Relaxed structures from a DFT study of 3-hexyne adsorbed on amorphous SiO2 with 4.1 Si-CH3 per nm²

They can include metastable forms and reference structures, such as a clean host or a free molecule. Learned potentials proposed many of the starting structures, and made any amorphous part.

A slab (C12H34O54Si29), relaxed in r2SCAN+rVV10 with the first 34 atoms held:
129
Lattice="12.0481 0 0 -0.1842 12.0409 0 0 0 35" pbc="T T F"
H 6.495 8.504 5
H 1.397 2.37 5.221
H 5.891 4.253 5.189
H 11.44 11.547 5.236
O 0.269 11.591 5.618
O 0.771 2.226 5.933
O 8.161 3.645 6.092
H 10.633 4.226 6.212
Si 6.606 3.958 6.436
Si 6.571 8.685 6.449
Si 0.771 0.764 6.654
O 7.192 10.182 6.744
H 2.94 4.14 6.884
Si 9.444 3.98 7.027
O 5.941 2.668 7.147
O 7.549 7.546 7.092
O 5.076 8.57 7.086
O 2.237 0.405 7.21
O 6.488 5.182 7.481
O 9.145 0.083 7.704
O 11.695 0.874 7.784
O 9.067 5.368 7.81
O 3.884 10.753 7.875
O 9.703 2.679 7.951
Si 7.654 6.183 7.968
Si 7.948 10.878 8
Si 3.326 0.06 8.346
Si 10.2 1.178 8.301
Si 4.285 9.267 8.312
O 8.806 9.659 8.647
O 2.967 8.441 8.835
O 6.863 11.426 9.101
O 5.329 9.28 9.562
O 2.308 11.819 9.685
Si 2.999 4.307 8.333
O 2.996 5.901 8.476
O 4.468 1.164 8.659
Si 5.355 2.518 8.665
O 4.365 3.743 8.986
O 1.776 3.629 9.16
O 7.334 6.453 9.529
Si 2.851 7.029 9.594
O 6.514 2.618 9.809
O 10.339 1.091 9.901
Si 9.222 9.487 10.205
O 1.426 6.803 10.339
O 10.697 10.057 10.448
O 11.71 3.281 10.581
O 4.149 7.03 10.582
Si 1.281 3.343 10.678
O 9.047 7.975 10.713
Si 7.105 11.458 10.711
O 9.015 3.145 10.815
Si 10.441 2.342 10.929
Si 4.985 8.397 10.915
Si 7.572 2.407 11.021
Si 7.708 7.089 10.965
Si 2.026 0.318 11.13
O 7.931 0.84 11.063
O 8.196 10.351 11.094
O 1.967 1.952 11.201
O 0.345 11.847 11.374
O 6.426 7.961 11.513
O 1.68 4.586 11.675
O 5.883 11.235 11.747
Si 1.201 6.149 11.817
O 3.979 9.255 11.85
Si 11.445 10.613 11.766
O 8.071 6.001 12.08
O 0.299 9.354 12.227
O 2.808 11.678 12.246
O 10.735 1.782 12.404
O 7.043 2.724 12.527
O 11.761 6.178 12.475
O 1.978 7.226 12.776
Si 3.389 10.315 12.927
O 10.4 11.212 12.871
H 10.401 4.309 13.163
H 8.901 3.473 13.263
Si 1.171 8.55 13.329
Si 5.998 11.201 13.407
Si 10.315 0.674 13.508
H 4.069 2.485 13.574
Si 8.594 5.859 13.629
H 2.34 2.674 13.709
C 9.478 4.245 13.74
H 7.112 9.085 13.689
H 8.319 10.358 13.719
O 6.208 0.682 13.935
O 8.756 0.995 13.861
Si 7.341 1.828 13.896
O 2.267 9.599 13.857
O 4.569 10.665 13.948
Si 11.352 6.627 14.029
O 9.766 6.966 13.992
C 7.316 10.097 14.044
C 3.274 2.76 14.276
O 0.112 8.008 14.419
H 6.313 5.512 14.507
C 3.441 4.144 14.691
H 6.845 7.186 14.69
H 0.364 0.709 14.764
H 9.729 3.941 14.754
C 7.166 6.144 14.761
H 4.284 7.236 14.804
H 11.97 4.364 14.87
C 11.356 0.846 15.012
H 3.139 0.754 15.083
C 3.553 5.291 15.052
H 7.282 10.092 15.136
C 11.919 5.376 15.27
C 3.258 1.776 15.448
C 7.093 2.793 15.44
H 6.123 3.295 15.401
H 11.24 1.831 15.468
C 3.677 6.664 15.515
H 2.69 7.14 15.505
H 0.876 5.644 15.6
H 7.851 3.535 15.667
H 11.093 0.093 15.758
H 7.439 5.957 15.801
H 4.193 1.821 16.008
H 2.44 2.004 16.134
H 11.272 5.365 16.151
H 7.058 2.075 16.263
C 4.271 6.772 16.921
H 5.263 6.323 16.957
H 4.352 7.819 17.218
H 3.64 6.254 17.645

A slab (C12H34O54Si29), relaxed in r2SCAN+rVV10 with the first 34 atoms held:
129
Lattice="12.0481 0 0 -0.1842 12.0409 0 0 0 35" pbc="T T F"
H 6.495 8.504 5
H 1.397 2.37 5.221
H 5.891 4.253 5.189
H 11.44 11.547 5.236
O 0.269 11.591 5.618
O 0.771 2.226 5.933
O 8.161 3.645 6.092
H 10.633 4.226 6.212
Si 6.606 3.958 6.436
Si 6.571 8.685 6.449
Si 0.771 0.764 6.654
O 7.192 10.182 6.744
H 2.94 4.14 6.884
Si 9.444 3.98 7.027
O 5.941 2.668 7.147
O 7.549 7.546 7.092
O 5.076 8.57 7.086
O 2.237 0.405 7.21
O 6.488 5.182 7.481
O 9.145 0.083 7.704
O 11.695 0.874 7.784
O 9.067 5.368 7.81
O 3.884 10.753 7.875
O 9.703 2.679 7.951
Si 7.654 6.183 7.968
Si 7.948 10.878 8
Si 3.326 0.06 8.346
Si 10.2 1.178 8.301
Si 4.285 9.267 8.312
O 8.806 9.659 8.647
O 2.967 8.441 8.835
O 6.863 11.426 9.101
O 5.329 9.28 9.562
O 2.308 11.819 9.685
Si 2.998 4.305 8.333
O 2.995 5.899 8.476
O 4.468 1.164 8.659
Si 5.355 2.517 8.664
O 4.365 3.743 8.986
O 1.778 3.627 9.163
O 7.332 6.455 9.527
Si 2.853 7.029 9.592
O 6.515 2.618 9.807
O 10.338 1.089 9.901
Si 9.221 9.487 10.205
O 1.428 6.807 10.337
O 10.697 10.056 10.449
O 11.712 3.275 10.585
O 4.151 7.029 10.58
Si 1.283 3.34 10.681
O 9.047 7.974 10.713
Si 7.103 11.457 10.711
O 9.015 3.143 10.815
Si 10.44 2.338 10.931
Si 4.986 8.396 10.916
Si 7.571 2.406 11.019
Si 7.71 7.087 10.963
Si 2.024 0.317 11.131
O 7.929 0.839 11.062
O 8.195 10.351 11.094
O 1.973 1.952 11.209
O 0.341 11.852 11.369
O 6.428 7.959 11.513
O 1.679 4.588 11.675
O 5.88 11.233 11.746
Si 1.196 6.15 11.811
Si 11.446 10.615 11.764
O 3.979 9.25 11.853
O 8.076 5.994 12.071
O 0.31 9.361 12.223
O 2.799 11.669 12.248
O 10.731 1.778 12.406
O 7.037 2.724 12.523
O 11.75 6.182 12.451
O 1.971 7.219 12.782
Si 3.385 10.309 12.93
O 10.4 11.209 12.872
H 10.396 4.29 13.16
H 8.895 3.456 13.255
Si 1.165 8.546 13.33
Si 5.992 11.204 13.407
Si 10.306 0.669 13.509
H 4.001 2.704 13.573
Si 8.591 5.842 13.622
C 9.471 4.227 13.732
H 7.101 9.089 13.702
H 8.313 10.358 13.714
H 2.289 2.964 13.773
O 6.195 0.686 13.931
O 8.745 0.989 13.855
Si 7.333 1.828 13.893
O 2.269 9.586 13.864
O 4.564 10.664 13.95
Si 11.351 6.617 14.012
O 9.763 6.944 13.996
C 7.311 10.102 14.047
C 3.241 2.979 14.314
O 0.091 8.008 14.406
H 6.305 5.504 14.473
H 6.838 7.175 14.639
H 9.716 3.928 14.749
C 7.156 6.135 14.736
H 0.348 0.722 14.776
C 3.493 4.333 14.786
H 4.016 7.478 14.783
H 11.827 4.333 14.911
C 11.338 0.842 15.02
H 3.046 0.94 15.016
H 7.283 10.106 15.139
C -0.076 5.364 15.221
C 3.692 5.456 15.184
H 1 5.516 15.341
C 3.213 1.934 15.433
C 7.088 2.792 15.437
H 6.125 3.308 15.396
H 11.205 1.821 15.484
H 7.854 3.523 15.672
C 3.94 6.812 15.651
H 11.08 0.079 15.757
H 7.406 5.963 15.784
H 4.161 1.912 15.972
H 2.42 2.156 16.15
H 4.918 6.843 16.14
H 1.903 7.418 16.14
H 11.511 5.501 16.203
H 7.039 2.072 16.258
C 2.881 7.35 16.617
H 3.158 8.35 16.952
H 2.789 6.701 17.489

A slab (C12H34O54Si29), relaxed in r2SCAN+rVV10 with the first 34 atoms held:
129
Lattice="12.0481 0 0 -0.1842 12.0409 0 0 0 35" pbc="T T F"
H 6.495 8.504 5
H 1.397 2.37 5.221
H 5.891 4.253 5.189
H 11.44 11.547 5.236
O 0.269 11.591 5.618
O 0.771 2.226 5.933
O 8.161 3.645 6.092
H 10.633 4.226 6.212
Si 6.606 3.958 6.436
Si 6.571 8.685 6.449
Si 0.771 0.764 6.654
O 7.192 10.182 6.744
H 2.94 4.14 6.884
Si 9.444 3.98 7.027
O 5.941 2.668 7.147
O 7.549 7.546 7.092
O 5.076 8.57 7.086
O 2.237 0.405 7.21
O 6.488 5.182 7.481
O 9.145 0.083 7.704
O 11.695 0.874 7.784
O 9.067 5.368 7.81
O 3.884 10.753 7.875
O 9.703 2.679 7.951
Si 7.654 6.183 7.968
Si 7.948 10.878 8
Si 3.326 0.06 8.346
Si 10.2 1.178 8.301
Si 4.285 9.267 8.312
O 8.806 9.659 8.647
O 2.967 8.441 8.835
O 6.863 11.426 9.101
O 5.329 9.28 9.562
O 2.308 11.819 9.685
Si 2.995 4.307 8.333
O 2.996 5.901 8.478
O 4.47 1.163 8.66
Si 5.355 2.518 8.664
O 4.361 3.74 8.988
O 1.77 3.634 9.161
O 7.336 6.456 9.528
Si 2.853 7.03 9.595
O 6.518 2.628 9.804
O 10.342 1.091 9.902
Si 9.224 9.49 10.204
O 1.429 6.806 10.343
O 10.702 10.062 10.435
O 11.717 3.273 10.603
O 4.151 7.031 10.582
Si 1.288 3.344 10.682
O 9.05 7.979 10.715
Si 7.105 11.46 10.711
O 9.024 3.14 10.825
Si 10.447 2.331 10.943
Si 4.988 8.396 10.917
Si 7.573 2.412 11.018
Si 7.714 7.089 10.965
Si 2.03 0.323 11.128
O 7.926 0.845 11.055
O 8.2 10.357 11.093
O 1.987 1.957 11.199
O 0.346 11.86 11.373
O 6.431 7.961 11.513
O 1.694 4.591 11.675
O 5.885 11.236 11.749
Si 1.207 6.151 11.82
Si 11.452 10.617 11.752
O 3.984 9.253 11.854
O 8.081 5.997 12.073
O 0.32 9.362 12.199
O 2.812 11.678 12.24
O 10.74 1.764 12.418
O 7.035 2.734 12.52
O 11.768 6.168 12.478
O 1.979 7.231 12.781
Si 3.391 10.318 12.927
O 10.4 11.196 12.86
H 3.658 3.145 13.033
H 8.92 3.46 13.24
H 10.427 4.293 13.178
Si 1.171 8.56 13.318
Si 5.992 11.213 13.41
Si 10.292 0.649 13.507
Si 8.604 5.844 13.621
C 9.489 4.229 13.73
H 7.082 9.095 13.725
H 8.311 10.347 13.708
O 8.727 0.977 13.821
O 6.184 0.697 13.93
Si 7.329 1.833 13.884
O 2.266 9.605 13.855
H 1.347 3.01 13.968
Si 11.358 6.636 14.027
O 9.77 6.954 13.99
O 4.566 10.669 13.951
H 2.168 1.448 14.1
C 3.514 3.13 14.118
C 7.309 10.11 14.054
O 0.092 8.036 14.396
C 2.17 2.481 14.45
H 4.314 2.499 14.518
H 6.316 5.529 14.482
C 3.65 4.481 14.64
H 9.713 3.924 14.749
C 7.183 6.136 14.749
H 6.887 7.184 14.675
H 4.001 7.646 14.751
H 0.238 0.501 14.937
C 11.239 0.77 15.076
H 11.687 4.405 15.14
C 3.762 5.6 15.082
H 7.291 10.127 15.146
C -0.076 5.441 15.293
H 1.017 5.482 15.289
C 7.127 2.785 15.445
H 6.206 3.371 15.418
H 11.198 1.778 15.494
H 1.994 2.483 15.527
C 3.954 6.949 15.594
H 7.941 3.454 15.701
H 10.814 0.082 15.81
H 7.44 5.939 15.792
H 4.932 6.998 16.082
H 1.898 7.457 16.113
H 7.024 2.05 16.247
H 11.64 5.754 16.287
C 2.88 7.413 16.582
H 3.121 8.412 16.947
H 2.82 6.734 17.434

A slab (C12H34O54Si29), relaxed in r2SCAN+rVV10 with the first 34 atoms held:
129
Lattice="12.0481 0 0 -0.1842 12.0409 0 0 0 35" pbc="T T F"
H 6.495 8.504 5
H 1.397 2.37 5.221
H 5.891 4.253 5.189
H 11.44 11.547 5.236
O 0.269 11.591 5.618
O 0.771 2.226 5.933
O 8.161 3.645 6.092
H 10.633 4.226 6.212
Si 6.606 3.958 6.436
Si 6.571 8.685 6.449
Si 0.771 0.764 6.654
O 7.192 10.182 6.744
H 2.94 4.14 6.884
Si 9.444 3.98 7.027
O 5.941 2.668 7.147
O 7.549 7.546 7.092
O 5.076 8.57 7.086
O 2.237 0.405 7.21
O 6.488 5.182 7.481
O 9.145 0.083 7.704
O 11.695 0.874 7.784
O 9.067 5.368 7.81
O 3.884 10.753 7.875
O 9.703 2.679 7.951
Si 7.654 6.183 7.968
Si 7.948 10.878 8
Si 3.326 0.06 8.346
Si 10.2 1.178 8.301
Si 4.285 9.267 8.312
O 8.806 9.659 8.647
O 2.967 8.441 8.835
O 6.863 11.426 9.101
O 5.329 9.28 9.562
O 2.308 11.819 9.685
Si 2.998 4.306 8.334
O 2.994 5.9 8.474
O 4.469 1.164 8.659
Si 5.356 2.518 8.665
O 4.365 3.743 8.986
O 1.778 3.63 9.168
O 7.338 6.454 9.53
Si 2.853 7.028 9.591
O 6.514 2.621 9.811
O 10.339 1.09 9.901
Si 9.225 9.489 10.203
O 1.427 6.806 10.336
O 10.701 10.063 10.438
O 11.711 3.277 10.589
O 4.152 7.026 10.578
Si 1.283 3.342 10.686
O 9.051 7.977 10.714
Si 7.104 11.455 10.711
O 9.016 3.142 10.821
Si 10.441 2.338 10.934
Si 4.986 8.394 10.914
Si 7.57 2.406 11.024
Si 7.713 7.09 10.966
Si 2.033 0.319 11.132
O 7.925 0.839 11.063
O 8.2 10.353 11.094
O 1.974 1.954 11.213
O 0.354 11.845 11.382
O 6.429 7.959 11.511
O 1.675 4.591 11.682
O 5.885 11.223 11.746
Si 1.19 6.154 11.81
O 3.975 9.246 11.847
Si 11.45 10.609 11.76
O 8.078 6.003 12.081
O 0.299 9.342 12.209
O 2.823 11.678 12.239
O 10.735 1.773 12.406
O 7.04 2.722 12.531
O 11.746 6.189 12.456
O 1.971 7.218 12.783
Si 3.392 10.311 12.923
O 10.403 11.201 12.867
H 10.398 4.3 13.168
H 8.905 3.453 13.278
Si 1.166 8.55 13.324
Si 5.998 11.191 13.407
Si 10.309 0.661 13.506
Si 8.59 5.847 13.632
H 3.913 2.572 13.657
C 9.476 4.234 13.746
H 7.11 9.077 13.703
H 8.32 10.349 13.716
O 8.747 0.977 13.846
O 2.255 9.609 13.845
O 6.2 0.674 13.929
Si 7.336 1.818 13.895
H 2.219 2.872 13.95
O 4.571 10.649 13.947
Si 11.355 6.628 14.019
O 9.764 6.946 14.011
C 7.318 10.091 14.047
O 0.098 8.018 14.41
C 3.183 2.748 14.455
H 6.316 5.468 14.509
H 6.807 7.155 14.668
H 2.877 0.635 14.832
H 0.343 0.689 14.783
H 9.728 3.944 14.764
C 7.154 6.123 14.755
H 11.908 4.351 14.894
H 4.158 7.474 14.851
C 11.334 0.83 15.02
H 7.289 10.095 15.139
C 3.513 3.975 15.165
C -0.059 5.382 15.231
C 3.136 1.535 15.389
H 1.001 5.585 15.402
H 11.217 1.817 15.474
C 7.105 2.761 15.453
H 6.113 3.219 15.461
H 7.839 3.532 15.662
H 2.629 7.493 15.727
H 11.06 0.08 15.764
C 3.784 4.952 15.82
H 7.431 5.956 15.798
C 3.712 7.439 15.846
H 4.107 1.37 15.855
H 2.398 1.686 16.178
H 11.48 5.471 16.194
H 7.134 2.033 16.269
H 4.035 8.319 16.404
C 4.107 6.152 16.576
H 5.18 6.164 16.788
H 3.606 6.112 17.549

A slab (C12H34O54Si29), relaxed in r2SCAN+rVV10 with the first 34 atoms held:
129
Lattice="12.0481 0 0 -0.1842 12.0409 0 0 0 35" pbc="T T F"
H 6.495 8.504 5
H 1.397 2.37 5.221
H 5.891 4.253 5.189
H 11.44 11.547 5.236
O 0.269 11.591 5.618
O 0.771 2.226 5.933
O 8.161 3.645 6.092
H 10.633 4.226 6.212
Si 6.606 3.958 6.436
Si 6.571 8.685 6.449
Si 0.771 0.764 6.654
O 7.192 10.182 6.744
H 2.94 4.14 6.884
Si 9.444 3.98 7.027
O 5.941 2.668 7.147
O 7.549 7.546 7.092
O 5.076 8.57 7.086
O 2.237 0.405 7.21
O 6.488 5.182 7.481
O 9.145 0.083 7.704
O 11.695 0.874 7.784
O 9.067 5.368 7.81
O 3.884 10.753 7.875
O 9.703 2.679 7.951
Si 7.654 6.183 7.968
Si 7.948 10.878 8
Si 3.326 0.06 8.346
Si 10.2 1.178 8.301
Si 4.285 9.267 8.312
O 8.806 9.659 8.647
O 2.967 8.441 8.835
O 6.863 11.426 9.101
O 5.329 9.28 9.562
O 2.308 11.819 9.685
Si 2.996 4.313 8.336
O 2.982 5.906 8.491
O 4.468 1.166 8.659
Si 5.356 2.519 8.667
O 4.365 3.747 8.984
O 1.774 3.647 9.173
O 7.333 6.457 9.526
Si 2.842 7.036 9.608
O 6.514 2.623 9.815
O 10.341 1.09 9.902
Si 9.23 9.488 10.201
O 1.419 6.819 10.37
O 10.709 10.056 10.425
O 11.717 3.274 10.596
O 4.144 7.035 10.591
Si 1.288 3.352 10.691
O 9.053 7.976 10.713
Si 7.11 11.456 10.71
O 9.024 3.143 10.813
Si 10.446 2.334 10.937
Si 4.987 8.4 10.918
Si 7.579 2.408 11.022
Si 7.713 7.089 10.961
Si 2.032 0.33 11.126
O 7.931 0.84 11.063
O 8.205 10.353 11.09
O 1.997 1.966 11.197
O 0.339 11.887 11.356
O 6.431 7.959 11.511
O 1.663 4.6 11.699
Si 11.46 10.631 11.734
O 5.889 11.224 11.742
Si 1.175 6.161 11.845
O 3.985 9.253 11.858
O 8.072 5.987 12.064
O 0.36 9.389 12.164
O 2.807 11.67 12.232
O 10.734 1.779 12.414
O 7.074 2.727 12.536
O 11.741 6.183 12.525
O 1.954 7.227 12.819
O 10.396 11.204 12.831
Si 3.395 10.321 12.929
H 8.951 3.495 13.229
H 10.455 4.33 13.283
Si 1.167 8.589 13.316
Si 6.007 11.196 13.403
Si 10.354 0.657 13.52
H 0.73 2.114 13.454
Si 8.572 5.858 13.621
H 3.034 2.837 13.707
H 7.111 9.072 13.707
H 8.32 10.343 13.685
C 9.483 4.257 13.772
O 6.236 0.676 13.925
O 8.788 0.983 13.872
Si 7.374 1.815 13.895
O 2.276 9.61 13.865
O 4.572 10.682 13.947
Si 11.297 6.719 14.046
O 9.703 7.01 13.979
C 7.324 10.089 14.037
H 2.988 1.172 14.276
H 6.293 5.44 14.428
O 0.042 8.12 14.371
C 2.628 2.182 14.478
C 1.099 2.254 14.468
H 6.731 7.137 14.591
C 7.101 6.116 14.708
H 0.812 3.272 14.754
H 9.642 3.922 14.794
C 11.32 0.629 15.088
H 7.312 10.107 15.13
C 0.407 1.289 15.4
H 3.042 2.498 15.437
C 7.081 2.77 15.441
H 6.102 3.249 15.365
H 0.892 5.581 15.423
C 11.848 5.644 15.443
H 11.444 4.639 15.489
H 9.895 10.955 15.518
H 7.813 3.525 15.704
H 7.331 5.965 15.764
C 10.489 11.694 16.068
H 7.018 2.049 16.259
H 11.583 6.166 16.367
H 2.052 0.636 16.615
H 8.975 0.89 16.587
H 11.261 11.109 16.576
C 1.087 1.138 16.731
C 9.77 0.34 17.092
H 1.306 2.125 17.152
H 0.502 0.581 17.457
H 10.331 1.056 17.695
H 9.123 11.655 17.765

The free adsorbate (C6H10), relaxed in r2SCAN+rVV10:
16
C6H10
C 0.644 2.254 1.388
C 0.06 2.17 -0.026
C -0.097 0.801 -0.49
C -0.214 -0.342 -0.854
C -0.357 -1.73 -1.263
C -0.342 -2.702 -0.079
H 0.001 1.738 2.1
H 0.743 3.295 1.7
H 1.628 1.787 1.425
H 0.704 2.716 -0.723
H -0.911 2.675 -0.053
H -1.291 -1.847 -1.822
H 0.447 -1.987 -1.96
H 0.596 -2.624 0.471
H -0.455 -3.729 -0.426
H -1.156 -2.478 0.611
